Relaxed point defects in BaSrAlTaO6 (F-43m)

Each is one defect in a periodic cell, named by the atoms that it adds and removes. Nearby atoms may have rearranged, and its site needn't be the most stable one. Unless it was free, the lattice is the bulk crystal's, which may come from another functional.

One O vacancy (Al8Ba8O47Sr8Ta8), relaxed in r2SCAN:
79
Lattice="-7.8845 7.8845 0 7.8845 0 7.8845 0 7.8845 -7.8845" pbc="T T T"
O -0.014 7.885 -5.939
Sr -1.973 9.86 -5.909
O -3.938 11.827 -5.939
Sr -5.914 13.799 -5.915
Al 0 3.942 -3.942
O -0.003 5.887 -3.941
O -2.002 7.879 -3.925
Ta 0.002 7.884 -3.942
O 1.997 7.88 -3.95
Al 3.94 7.885 -3.942
O -3.938 9.83 -3.942
O -0.003 9.879 -3.943
O -5.937 11.827 -3.942
Ta -3.943 11.827 -3.942
O -1.945 11.827 -3.942
O -3.938 13.824 -3.943
O -0.003 3.944 -1.998
Sr -1.96 5.902 -1.982
Ba 1.973 5.911 -1.974
O -3.959 7.887 -1.98
O 3.942 7.885 -1.997
Sr -5.914 9.854 -1.97
Ba -1.965 9.857 -1.973
Sr 1.97 9.859 -1.974
O -0.003 11.828 -1.995
Sr -1.973 13.794 -1.975
O 0.015 7.886 -1.949
O -3.938 11.826 -1.945
O -0.014 1.946 0
Ta 0.002 3.943 0
O 1.997 3.935 -0.005
Al 3.94 3.942 0.001
O -2.002 3.959 -0.006
O -3.959 5.905 0.003
O 0.015 5.935 0.002
O 3.942 5.888 0
Ta -3.906 7.885 0
O -1.9 7.885 0
Al 0.019 7.885 0
O 1.949 7.885 0
Ta 3.939 7.885 0
O 5.932 7.885 0
Al 7.85 7.885 0
O 0.015 9.834 -0.002
O -3.959 9.864 -0.003
O 3.942 9.882 0
O -2.002 11.81 0.006
Ta 0.002 11.826 0
O 1.997 11.834 0.005
Al 3.94 11.827 -0.001
O -0.014 13.823 0
O 3.937 3.941 1.945
O 0.015 7.883 1.949
Ba 1.967 1.954 1.954
O -0.003 3.941 1.995
Ba -1.965 5.912 1.973
Sr 1.97 5.91 1.974
Ba 5.91 5.91 1.975
O -3.959 7.882 1.98
O 3.942 7.885 1.997
Sr -1.96 9.867 1.982
Ba 1.973 9.858 1.974
O -0.003 11.825 1.998
O 3.937 1.945 3.941
Al 0.002 3.942 3.942
O 1.941 3.942 3.942
Ta 3.931 3.942 3.942
O 5.933 3.942 3.942
O -0.003 5.89 3.943
O 3.937 5.939 3.944
O -2.002 7.89 3.925
Ta 0.002 7.885 3.942
O 1.997 7.889 3.95
Al 3.94 7.884 3.942
O -0.003 9.882 3.941
Ba 5.91 1.975 5.91
O 3.937 3.944 5.939
Ba 1.967 5.93 5.93
O -0.014 7.885 5.939
